Relaxed surfaces of Zr12C8Sb8Pd (R-3m)

Miller indices refer to the conventional cell with roughly a = 6.7 Å, c = 42.0 Å. A slab's termination, or an adsorbate's site, needn't be the most stable one. Unless it was free, the lattice is the bulk crystal's, which may come from another functional.

A (0001) slab (8 C, 1 Pd, 8 Sb and 12 Zr atoms), relaxed in r2SCAN with the first 16 atoms held:
29
Lattice="6.7419 0 0 -3.3709 5.8386 0 0 0 27.0025" pbc="T T F"
Zr 1.684 0.972 11.899
Zr 5.058 0.972 11.899
Zr 0 3.892 11.894
Zr 3.371 3.894 11.899
C 0 0 13.087
C -1.68 2.922 13.077
C 1.68 2.922 13.077
C 0 5.833 13.077
Zr 0 1.946 14.481
Zr 3.371 1.946 14.481
Zr -1.685 4.866 14.481
Zr 1.685 4.866 14.481
C 1.68 0.97 15.886
C 5.061 0.97 15.886
C 0 3.892 15.875
C 3.371 3.898 15.886
Pd 0 0 7.828
Sb 3.371 1.946 9.495
Sb 0 1.995 9.455
Sb -1.644 4.841 9.455
Sb 1.644 4.841 9.455
Zr 0 0 17.072
Zr 3.371 0 17.064
Zr -1.686 2.919 17.064
Zr 1.686 2.919 17.064
Sb 3.371 1.946 19.498
Sb 0 1.954 19.498
Sb -1.679 4.862 19.498
Sb 1.679 4.862 19.498
